Relaxed crystal structures

Sr2NiCu (P63/mmc), relaxed in r2SCAN+rVV10:
{"group": "P6_3/mmc", "cell": {"a": 4.168, "c": 15.636}, "sites": [["Sr", "4f", "1/3", "2/3", 0.6233], ["Ni", "2b", 0, 0, 0.25], ["Cu", "2c", "1/3", "2/3", 0.25]]}

CuNbTe2 (P21/m), relaxed in r2SCAN+rVV10:
{"group": "P2_1/m", "cell": {"a": 6.736, "b": 3.83, "c": 7.269, "beta": 108.13}, "sites": [["Cu", "2e", 0.1043, 0.25, 0.0917], ["Nb", "2e", 0.3259, 0.25, 0.5061], ["Te", "2e", 0.5074, 0.25, 0.2113], ["Te", "2e", 0.9951, 0.25, 0.7087]]}

CuMgO2 (Cmme), relaxed in r2SCAN+rVV10:
{"group": "Cmme", "cell": {"a": 6.044, "b": 8.138, "c": 3.037}, "sites": [["Cu", "4e", 0.25, 0.25, 0], ["Mg", "4d", 0, 0, 0.5], ["O", "4a", 0.25, 0, 0], ["O", "4g", 0, 0.25, 0.4052]]}

CuMgO2 (C2/m), relaxed in r2SCAN+rVV10:
{"group": "C2/m", "cell": {"a": 5.489, "b": 2.845, "c": 5.721, "beta": 120.2}, "sites": [["Cu", "2a", 0, 0, 0], ["Mg", "2d", 0, 0.5, 0.5], ["O", "4i", 0.3006, 0, 0.7326]]}

Er2CuAl (P4/mmm), relaxed in r2SCAN+rVV10:
{"group": "P4/mmm", "cell": {"a": 3.403, "c": 7.234}, "sites": [["Er", "2g", 0, 0, 0.2327], ["Cu", "1c", 0.5, 0.5, 0], ["Al", "1d", 0.5, 0.5, 0.5]]}

Er2CuAl (Fm-3m), relaxed in r2SCAN+rVV10:
{"group": "Fm-3m", "cell": {"a": 6.992}, "sites": [["Er", "8c", 0.25, 0.25, 0.25], ["Cu", "4a", 0, 0, 0], ["Al", "4b", 0.5, 0.5, 0.5]]}

PrCuGe2 (Cmcm), relaxed in r2SCAN+rVV10:
{"group": "Cmcm", "cell": {"a": 4.279, "b": 17.221, "c": 4.193}, "sites": [["Pr", "4c", 0, 0.1044, 0.25], ["Cu", "4c", 0, 0.3234, 0.25], ["Ge", "4c", 0, 0.4607, 0.25], ["Ge", "4c", 0, 0.7509, 0.25]]}

Ba2CuGa (R3m), relaxed in r2SCAN+rVV10:
{"group": "R3m", "cell": {"a": 4.48, "c": 26.152}, "sites": [["Ba", "3a", 0, 0, 0], ["Ba", "3a", 0, 0, 0.1626], ["Cu", "3a", 0, 0, 0.4146], ["Ga", "3a", 0, 0, 0.7479]]}

Ca2CuAl (Fm-3m), relaxed in r2SCAN+rVV10:
{"group": "Fm-3m", "cell": {"a": 7.259}, "sites": [["Ca", "8c", 0.25, 0.25, 0.25], ["Cu", "4a", 0, 0, 0], ["Al", "4b", 0.5, 0.5, 0.5]]}
